Relaxed structures: I-42d CuAlSe2(101) on F-43m CdSe(110)

3 cells of CuAlSe2(101) on 4 of CdSe(110), with [13-1] along [1-1-1]; the film is strained by +3.3% and −1.0% in the plane and −1.3% along its normal. The learned potential PET-MAD placed the film on the substrate, for up to three pairs of terminations. DFT then relaxed up to 6 Å on each side of the interface, with the rest of the substrate held and the rest of the film rigid, and the same atoms of each slab alone.

The interface (30 Al, 44 Cd, 30 Cu and 104 Se atoms), relaxed in r2SCAN+rVV10:
208
Lattice="8.6421 6.1109 0 -8.6421 6.1109 0 0 0 60.48" pbc="T T F"
Se -2.155 1.693 6.806
Se 2.166 1.693 6.806
Se -2.155 7.804 6.806
Se 2.166 7.804 6.806
Cd 0.005 0.479 7.538
Cd -4.316 6.59 7.538
Cd 0.005 6.59 7.538
Cd 4.326 6.59 7.538
Cd -2.156 3.071 9.03
Cd 2.165 3.071 9.03
Cd -2.156 9.182 9.03
Cd 2.165 9.182 9.03
Se -4.318 4.598 9.2
Se 0.004 4.598 9.2
Se 4.325 4.598 9.2
Se 0.003 10.708 9.2
Se -2.156 1.574 11.268
Se 2.165 1.574 11.268
Se -2.156 7.685 11.268
Se 2.165 7.685 11.268
Cd 0.005 0.041 11.357
Cd -4.316 6.152 11.357
Cd 0.005 6.152 11.357
Cd 4.326 6.152 11.357
Cd -2.16 3.055 13.462
Cd 2.16 3.055 13.462
Se -4.321 4.583 13.462
Se 0 4.583 13.462
Se 4.321 4.583 13.462
Cd -2.16 9.166 13.462
Cd 2.16 9.166 13.462
Se 0 10.694 13.462
Cd 0 0 15.623
Se -2.161 1.528 15.623
Se 2.161 1.528 15.623
Cd -4.321 6.111 15.623
Cd 0 6.111 15.623
Cd 4.321 6.111 15.623
Se -2.16 7.639 15.623
Se 2.16 7.639 15.623
Cd -2.16 3.055 17.783
Cd 2.16 3.055 17.783
Se -4.321 4.583 17.783
Se 0 4.583 17.783
Se 4.321 4.583 17.783
Cd -2.16 9.166 17.783
Cd 2.16 9.166 17.783
Se 0 10.694 17.783
Cd 0 0 19.944
Se -2.16 1.528 19.944
Se 2.16 1.528 19.944
Cd -4.321 6.111 19.944
Cd 0 6.111 19.944
Cd 4.321 6.111 19.944
Se -2.16 7.639 19.944
Se 2.16 7.639 19.944
Cd -2.16 3.055 22.104
Cd 2.16 3.055 22.104
Se -4.321 4.583 22.104
Se 0 4.583 22.104
Se 4.321 4.583 22.104
Cd -2.16 9.166 22.104
Cd 2.16 9.166 22.104
Se 0 10.694 22.104
Cd 0.084 6.113 24.249
Cd 4.29 6.158 24.225
Se -6.535 7.543 24.183
Se -2.202 1.573 24.28
Cd -4.292 6.144 24.278
Cd 8.551 6.085 24.266
Se -2.091 7.608 24.258
Se 2.177 7.727 24.305
Se 4.292 4.179 26.004
Cd 2.003 2.887 26.374
Cd -2.317 3.16 26.417
Se -0.043 4.541 26.385
Cd -1.978 9.174 26.393
Cd 2.194 9.323 26.478
Se 0.011 10.833 26.503
Se -4.314 4.851 26.631
Cd 3.972 5.72 28.006
Cd 0.27 6.266 28.309
Se 6.042 7.385 28.26
Se 2.423 7.674 28.446
Se 1.926 1.406 28.542
Se -1.852 7.832 28.747
Cd 8.311 6.14 28.876
Cd -3.81 5.981 28.993
Se 4.058 4.043 30.134
Se -1.816 4.185 30.053
Se 0.914 10.18 30.116
Al -2.978 2.166 30.524
Al 2.51 2.318 30.643
Al -0.547 8.394 30.754
Se 0.857 6.492 31.277
Se -4.826 6.486 31.41
Se 6.871 6.435 31.472
Al -6.218 4.559 31.881
Al -0.503 4.687 31.967
Al 5.359 4.663 32.002
Se 3.95 8.817 32.253
Se 0.994 2.823 32.453
Se -1.925 8.887 32.628
Cu 2.472 7.066 33.032
Cu -3.294 6.988 33.211
Cu -0.3 0.939 33.27
Se -1.903 5.135 33.839
Se 3.882 5.228 33.789
Se 1.075 11.258 33.783
Cu -3.445 3.272 34.274
Cu 2.419 3.37 34.34
Cu -0.399 9.443 34.412
Se -1.874 1.525 35.002
Se -4.771 7.642 35.001
Se 1.051 7.597 34.959
Al -6.176 5.789 35.607
Al -0.414 5.789 35.607
Al 5.347 5.789 35.607
Se -4.769 3.94 36.217
Se 0.992 3.94 36.217
Se -1.889 10.051 36.217
Al -0.415 2.092 36.825
Al -3.295 8.203 36.825
Al 2.466 8.203 36.825
Se -7.615 6.377 37.442
Se -1.854 6.377 37.442
Se 3.908 6.377 37.442
Cu -3.293 4.526 38.047
Cu 2.469 4.526 38.047
Cu -0.412 10.636 38.047
Se -1.827 2.695 38.671
Se -4.708 8.806 38.671
Se 1.054 8.806 38.671
Cu -6.17 6.975 39.295
Cu -0.409 6.975 39.295
Cu 5.353 6.975 39.295
Se -4.736 5.12 39.902
Se 1.026 5.12 39.902
Se 6.787 5.12 39.902
Al -0.414 3.295 40.516
Al -3.295 9.406 40.516
Al 2.466 9.406 40.516
Se 0.992 1.446 41.125
Se -1.889 7.557 41.125
Se 3.873 7.557 41.125
Al -3.295 5.71 41.734
Al 2.466 5.71 41.734
Al -0.415 11.821 41.734
Se -1.854 3.884 42.351
Se 3.908 3.884 42.351
Se 1.027 9.995 42.351
Cu 2.469 2.032 42.956
Cu -0.412 8.143 42.956
Cu 5.349 8.143 42.956
Se -4.708 6.312 43.58
Se 1.054 6.312 43.58
Se 6.815 6.312 43.58
Cu -6.17 4.482 44.204
Cu -0.409 4.482 44.204
Cu 5.353 4.482 44.204
Se 1.026 2.627 44.81
Se -1.855 8.738 44.81
Se 3.906 8.738 44.81
Al -0.414 0.802 45.424
Al -3.295 6.913 45.424
Al 2.466 6.913 45.424
Se -1.889 5.064 46.034
Se 3.873 5.064 46.034
Se 0.992 11.175 46.034
Al -3.295 3.216 46.643
Al 2.466 3.216 46.643
Al -0.415 9.327 46.643
Se -1.854 1.39 47.26
Se -4.734 7.501 47.26
Se 1.027 7.501 47.26
Cu -6.173 5.65 47.864
Cu -0.412 5.65 47.864
Cu 5.349 5.65 47.864
Se -4.708 3.819 48.488
Se 1.054 3.819 48.488
Se -1.827 9.93 48.488
Cu -0.422 2.007 49.137
Cu -3.303 8.117 49.137
Cu 2.459 8.117 49.137
Se -7.622 6.261 49.699
Se -1.86 6.261 49.699
Se 3.901 6.261 49.699
Al -3.305 4.459 50.335
Al 2.457 4.459 50.335
Al -0.424 10.57 50.335
Se -1.947 2.556 50.929
Se -4.828 8.667 50.929
Se 0.933 8.667 50.929
Al -6.286 6.845 51.644
Al -0.525 6.845 51.644
Al 5.237 6.845 51.644
Se -4.883 4.896 52.101
Se 0.879 4.896 52.101
Se 6.64 4.896 52.101
Cu -0.074 2.6 52.351
Cu -2.955 8.711 52.351
Cu 2.806 8.711 52.351
Cu -3.204 6.181 52.915
Cu 2.557 6.181 52.915
Cu 8.319 6.181 52.915
Se 1.363 1.339 53.689
Se -1.518 7.45 53.689
Se 4.243 7.45 53.689

The strained slab of I-42d CuAlSe2(101) alone (30 Al, 30 Cu and 60 Se atoms), relaxed in r2SCAN+rVV10:
120
Lattice="8.6421 6.1109 0 -8.6421 6.1109 0 0 0 38.4" pbc="T T F"
Se -1.902 4.056 7.416
Se 3.86 4.055 7.418
Se 0.98 10.164 7.418
Se -4.742 6.421 8.421
Se 1.02 6.42 8.421
Se 6.78 6.421 8.422
Al -2.872 2.405 8.682
Al 2.889 2.403 8.682
Al 0.007 8.512 8.682
Al -6.218 4.699 9.141
Al -0.458 4.699 9.14
Al 5.304 4.699 9.141
Se 0.878 2.758 9.846
Se -2.003 8.868 9.846
Se 3.759 8.868 9.846
Cu -0.552 0.852 10.362
Cu -3.432 6.962 10.362
Cu 2.329 6.962 10.362
Se -1.851 5.222 11.051
Se 3.911 5.222 11.051
Se 1.03 11.334 11.051
Cu -3.316 3.35 11.561
Cu 2.445 3.35 11.561
Cu -0.436 9.461 11.561
Se -1.881 1.51 12.28
Se -4.762 7.621 12.281
Se 1 7.621 12.28
Al -6.181 5.784 12.887
Al -0.419 5.784 12.887
Al 5.342 5.784 12.887
Se -4.774 3.935 13.497
Se 0.987 3.935 13.497
Se -1.893 10.046 13.497
Al -0.419 2.087 14.106
Al -3.3 8.198 14.106
Al 2.461 8.198 14.106
Se -7.62 6.372 14.723
Se -1.858 6.372 14.723
Se 3.903 6.372 14.723
Cu -3.298 4.521 15.327
Cu 2.464 4.521 15.327
Cu -0.417 10.631 15.327
Se -1.832 2.69 15.951
Se -4.713 8.801 15.951
Se 1.049 8.801 15.951
Cu -6.175 6.97 16.575
Cu -0.413 6.97 16.575
Cu 5.348 6.97 16.575
Se -4.74 5.115 17.182
Se 1.021 5.115 17.182
Se 6.782 5.115 17.182
Al -0.419 3.29 17.796
Al -3.3 9.401 17.796
Al 2.462 9.401 17.796
Se 0.987 1.441 18.406
Se -1.893 7.552 18.406
Se 3.868 7.552 18.406
Al -3.3 5.705 19.015
Al 2.461 5.705 19.015
Al -0.419 11.816 19.015
Se -1.858 3.879 19.632
Se 3.903 3.879 19.632
Se 1.023 9.99 19.632
Cu 2.464 2.027 20.236
Cu -0.417 8.138 20.236
Cu 5.345 8.138 20.236
Se -4.713 6.307 20.86
Se 1.049 6.307 20.86
Se 6.81 6.307 20.86
Cu -6.175 4.477 21.484
Cu -0.413 4.477 21.484
Cu 5.348 4.477 21.484
Se 1.021 2.622 22.091
Se -1.86 8.733 22.091
Se 3.902 8.733 22.091
Al -0.419 0.797 22.705
Al -3.3 6.908 22.705
Al 2.462 6.908 22.705
Se -1.893 5.059 23.315
Se 3.868 5.059 23.315
Se 0.987 11.17 23.315
Al -3.3 3.211 23.923
Al 2.461 3.211 23.923
Al -0.419 9.322 23.923
Se -1.858 1.385 24.54
Se -4.739 7.496 24.54
Se 1.023 7.496 24.54
Cu -6.178 5.645 25.145
Cu -0.417 5.645 25.145
Cu 5.345 5.645 25.145
Se -4.713 3.814 25.769
Se 1.049 3.814 25.769
Se -1.832 9.925 25.769
Cu -0.427 2.002 26.417
Cu -3.307 8.113 26.417
Cu 2.454 8.113 26.417
Se -7.626 6.256 26.98
Se -1.865 6.256 26.98
Se 3.897 6.256 26.98
Al -3.309 4.454 27.615
Al 2.452 4.454 27.615
Al -0.429 10.565 27.615
Se -1.952 2.551 28.21
Se -4.833 8.662 28.21
Se 0.929 8.662 28.21
Al -6.291 6.84 28.925
Al -0.53 6.84 28.925
Al 5.232 6.84 28.925
Se -4.887 4.891 29.381
Se 0.874 4.891 29.381
Se 6.636 4.891 29.381
Cu -0.079 2.595 29.631
Cu -2.96 8.706 29.631
Cu 2.802 8.706 29.631
Cu -3.209 6.176 30.196
Cu 2.553 6.176 30.196
Cu 8.314 6.176 30.196
Se 1.358 1.334 30.97
Se -1.523 7.445 30.97
Se 4.239 7.445 30.97

The interface (30 Al, 44 Cd, 30 Cu and 104 Se atoms), relaxed in r2SCAN+rVV10:
208
Lattice="8.6421 6.1109 0 -8.6421 6.1109 0 0 0 60.48" pbc="T T F"
Se -2.155 1.693 6.758
Se 2.166 1.693 6.758
Se -2.155 7.804 6.758
Se 2.166 7.804 6.758
Cd 0.005 0.479 7.49
Cd -4.316 6.59 7.49
Cd 0.005 6.59 7.49
Cd 4.326 6.59 7.49
Cd -2.156 3.071 8.983
Cd 2.165 3.071 8.983
Cd -2.156 9.182 8.983
Cd 2.165 9.182 8.983
Se -4.318 4.598 9.153
Se 0.004 4.598 9.153
Se 4.325 4.598 9.153
Se 0.003 10.708 9.153
Se -2.156 1.574 11.22
Se 2.165 1.574 11.22
Se -2.156 7.685 11.22
Se 2.165 7.685 11.22
Cd 0.005 0.041 11.309
Cd -4.316 6.152 11.309
Cd 0.005 6.152 11.309
Cd 4.326 6.152 11.309
Cd -2.16 3.055 13.415
Cd 2.16 3.055 13.415
Se -4.321 4.583 13.415
Se 0 4.583 13.415
Se 4.321 4.583 13.415
Cd -2.16 9.166 13.415
Cd 2.16 9.166 13.415
Se 0 10.694 13.415
Cd 0 0 15.575
Se -2.161 1.528 15.575
Se 2.161 1.528 15.575
Cd -4.321 6.111 15.575
Cd 0 6.111 15.575
Cd 4.321 6.111 15.575
Se -2.16 7.639 15.575
Se 2.16 7.639 15.575
Cd -2.16 3.055 17.736
Cd 2.16 3.055 17.736
Se -4.321 4.583 17.736
Se 0 4.583 17.736
Se 4.321 4.583 17.736
Cd -2.16 9.166 17.736
Cd 2.16 9.166 17.736
Se 0 10.694 17.736
Cd 0 0 19.896
Se -2.16 1.528 19.896
Se 2.16 1.528 19.896
Cd -4.321 6.111 19.896
Cd 0 6.111 19.896
Cd 4.321 6.111 19.896
Se -2.16 7.639 19.896
Se 2.16 7.639 19.896
Cd -2.16 3.055 22.057
Cd 2.16 3.055 22.057
Se -4.321 4.583 22.057
Se 0 4.583 22.057
Se 4.321 4.583 22.057
Cd -2.16 9.166 22.057
Cd 2.16 9.166 22.057
Se 0 10.694 22.057
Cd -0.035 6.24 24.105
Cd 4.327 6.241 24.099
Se -6.49 7.535 24.126
Se -2.086 1.508 24.182
Cd -4.292 6.061 24.265
Se -2.208 7.704 24.269
Se 2.148 7.715 24.275
Cd 0.004 12.087 24.317
Cd 2.204 3.21 26.036
Se 0.005 4.629 26.179
Se 4.387 4.657 26.195
Cd -2.101 3.079 26.3
Se -4.346 4.485 26.418
Cd -2.213 9.128 26.547
Cd 2.144 9.072 26.588
Se 0.011 10.66 26.58
Se 2.304 1.932 28.291
Cd -0.104 6.079 28.338
Cd 4.587 6.195 28.267
Cd -4.486 6.185 28.429
Cd 0.27 0.318 28.451
Se -1.988 1.625 28.482
Se 2.155 7.402 28.723
Se -2.286 7.569 28.654
Cu 3.167 3.13 30.078
Cu -2.232 3.048 30.293
Se -6.457 4.945 30.286
Cu 1.251 8.856 30.355
Se 4.636 4.842 30.532
Se -0.898 4.898 30.579
Cu 3.16 6.837 30.98
Cu -2.229 6.85 31.11
Cu -7.8 6.457 31.481
Se -0.792 8.719 31.676
Se 4.671 8.611 31.759
Se 1.814 2.486 31.908
Al -2.433 10.445 32.226
Al -5.293 4.437 32.317
Al 0.436 4.386 32.432
Se -3.818 6.287 32.833
Se 1.892 6.236 32.948
Se 7.583 6.218 32.851
Al -2.425 1.987 33.533
Al -5.227 8.086 33.595
Al 0.521 8.109 33.584
Se -1.012 3.788 34.242
Se 4.865 3.789 34.163
Se 1.95 9.955 34.189
Cu -2.446 5.677 34.735
Cu 0.434 11.781 34.7
Cu 3.384 5.626 34.76
Se -6.678 7.459 35.395
Se -0.917 7.459 35.395
Se 4.845 7.459 35.395
Cu 0.502 3.179 36.019
Cu -2.379 9.29 36.019
Cu 3.382 9.29 36.019
Se -3.825 5.034 36.626
Se 1.936 5.034 36.626
Se -0.944 11.145 36.626
Al -5.265 6.859 37.24
Al 0.496 6.858 37.24
Al 6.258 6.859 37.24
Se -0.978 2.597 37.85
Se -3.859 8.708 37.85
Se 1.903 8.708 37.85
Al -2.385 4.444 38.458
Al 3.376 4.444 38.458
Al 0.496 10.555 38.458
Se -6.705 6.27 39.075
Se -0.943 6.27 39.075
Se 4.818 6.27 39.075
Cu 0.498 2.011 39.68
Cu -2.382 8.122 39.68
Cu 3.379 8.122 39.68
Se -3.797 3.841 40.304
Se 1.964 3.841 40.304
Se -0.917 9.952 40.304
Cu -5.26 5.672 40.928
Cu 0.502 5.672 40.928
Cu 6.263 5.672 40.928
Se -0.945 1.416 41.535
Se -3.825 7.527 41.535
Se 1.936 7.527 41.535
Al -2.385 3.241 42.149
Al 3.377 3.241 42.149
Al 0.496 9.352 42.149
Se -6.74 5.09 42.758
Se -0.978 5.09 42.758
Se 4.783 5.09 42.758
Al 0.496 0.827 43.367
Al -2.385 6.938 43.367
Al 3.377 6.938 43.367
Se 1.938 2.653 43.984
Se -0.943 8.764 43.984
Se 4.818 8.764 43.984
Cu -5.263 4.504 44.589
Cu 0.498 4.504 44.589
Cu 6.26 4.504 44.589
Se -3.797 6.335 45.213
Se 1.964 6.335 45.213
Se 7.726 6.335 45.213
Cu -2.379 2.055 45.837
Cu -5.26 8.166 45.837
Cu 0.502 8.166 45.837
Se -0.944 3.91 46.444
Se 4.817 3.91 46.444
Se 1.936 10.021 46.444
Al -2.385 5.734 47.057
Al 3.377 5.734 47.057
Al 0.496 11.845 47.057
Se 1.903 1.472 47.667
Se -0.978 7.583 47.667
Se 4.783 7.583 47.667
Al 0.496 3.32 48.276
Al -2.385 9.431 48.276
Al 3.376 9.431 48.276
Se -3.844 5.154 48.874
Se 1.918 5.154 48.874
Se -0.963 11.264 48.874
Cu -5.253 7.005 49.589
Cu 0.508 7.005 49.589
Cu 6.27 7.005 49.589
Se -0.93 2.771 50.108
Se -3.811 8.882 50.108
Se 1.951 8.882 50.108
Cu -2.53 4.514 50.805
Cu 3.232 4.514 50.805
Cu 0.351 10.625 50.805
Se -6.831 6.404 51.3
Se -1.07 6.404 51.3
Se 4.691 6.404 51.3
Al 0.468 2.228 52.013
Al -2.412 8.338 52.013
Al 3.349 8.338 52.013
Al -4.832 6.036 52.485
Al 0.93 6.036 52.485
Al 6.691 6.036 52.485
Se -3.82 3.949 52.75
Se 1.941 3.949 52.75
Se -0.94 10.06 52.75
Se -0.983 1.591 53.735
Se -3.864 7.702 53.735
Se 1.898 7.702 53.735

The strained slab of I-42d CuAlSe2(101) alone (30 Al, 30 Cu and 60 Se atoms), relaxed in r2SCAN+rVV10:
120
Lattice="8.6421 6.1109 0 -8.6421 6.1109 0 0 0 38.4" pbc="T T F"
Se -6.363 4.992 7.433
Se -0.601 4.992 7.433
Se 5.16 4.992 7.433
Cu -2.295 3.705 8.135
Cu 3.467 3.704 8.135
Cu 0.586 9.816 8.135
Cu -7.822 6.25 8.762
Cu -2.06 6.25 8.762
Cu 3.701 6.25 8.762
Se 1.801 2.431 9.004
Se -1.079 8.542 9.004
Se 4.682 8.542 9.004
Al -5.375 4.365 9.475
Al 0.386 4.365 9.475
Al 6.147 4.365 9.475
Se -3.916 6.184 10.186
Se 1.846 6.184 10.186
Se 7.607 6.184 10.186
Al -2.395 1.979 10.787
Al -5.275 8.09 10.787
Al 0.486 8.09 10.787
Se -0.946 3.782 11.418
Se 4.816 3.782 11.417
Se 1.935 9.893 11.418
Cu -2.394 5.636 11.983
Cu 3.367 5.636 11.983
Cu 0.486 11.747 11.983
Se -6.678 7.452 12.632
Se -0.917 7.452 12.632
Se 4.845 7.452 12.632
Cu 0.502 3.172 13.256
Cu -2.379 9.283 13.256
Cu 3.382 9.283 13.256
Se -3.825 5.027 13.863
Se 1.936 5.027 13.863
Se -0.945 11.138 13.863
Al -5.265 6.852 14.477
Al 0.496 6.852 14.477
Al 6.258 6.852 14.477
Se -0.978 2.59 15.086
Se -3.859 8.701 15.086
Se 1.903 8.701 15.086
Al -2.385 4.438 15.695
Al 3.376 4.438 15.695
Al 0.496 10.548 15.695
Se -6.705 6.263 16.312
Se -0.943 6.263 16.312
Se 4.818 6.264 16.312
Cu 0.498 2.004 16.917
Cu -2.382 8.115 16.917
Cu 3.379 8.115 16.917
Se -3.797 3.835 17.541
Se 1.964 3.835 17.541
Se -0.917 9.946 17.541
Cu -5.26 5.666 18.165
Cu 0.502 5.666 18.165
Cu 6.263 5.666 18.165
Se -0.945 1.41 18.771
Se -3.825 7.521 18.771
Se 1.936 7.521 18.771
Al -2.385 3.234 19.385
Al 3.377 3.234 19.385
Al 0.496 9.345 19.385
Se -6.74 5.083 19.995
Se -0.978 5.083 19.995
Se 4.783 5.083 19.995
Al 0.496 0.82 20.604
Al -2.385 6.931 20.604
Al 3.376 6.931 20.604
Se 1.938 2.646 21.221
Se -0.943 8.757 21.221
Se 4.818 8.757 21.221
Cu -5.263 4.498 21.825
Cu 0.498 4.498 21.825
Cu 6.26 4.498 21.825
Se -3.797 6.328 22.45
Se 1.964 6.328 22.45
Se 7.725 6.328 22.45
Cu -2.379 2.048 23.073
Cu -5.26 8.159 23.073
Cu 0.502 8.159 23.073
Se -0.945 3.903 23.68
Se 4.817 3.903 23.68
Se 1.936 10.014 23.68
Al -2.385 5.728 24.294
Al 3.377 5.728 24.294
Al 0.496 11.839 24.294
Se 1.903 1.466 24.904
Se -0.978 7.577 24.904
Se 4.783 7.577 24.904
Al 0.496 3.313 25.513
Al -2.385 9.424 25.513
Al 3.376 9.424 25.513
Se -3.844 5.147 26.111
Se 1.918 5.147 26.111
Se -0.963 11.258 26.111
Cu -5.253 6.999 26.826
Cu 0.508 6.999 26.826
Cu 6.27 6.999 26.826
Se -0.93 2.764 27.345
Se -3.811 8.875 27.345
Se 1.951 8.875 27.345
Cu -2.53 4.507 28.041
Cu 3.232 4.507 28.041
Cu 0.351 10.618 28.041
Se -6.832 6.398 28.537
Se -1.07 6.398 28.537
Se 4.691 6.398 28.537
Al 0.468 2.221 29.25
Al -2.412 8.332 29.25
Al 3.349 8.332 29.25
Al -4.832 6.029 29.721
Al 0.93 6.029 29.721
Al 6.691 6.029 29.721
Se -3.82 3.942 29.987
Se 1.941 3.942 29.987
Se -0.94 10.053 29.987
Se -0.983 1.584 30.972
Se -3.864 7.695 30.972
Se 1.897 7.695 30.972
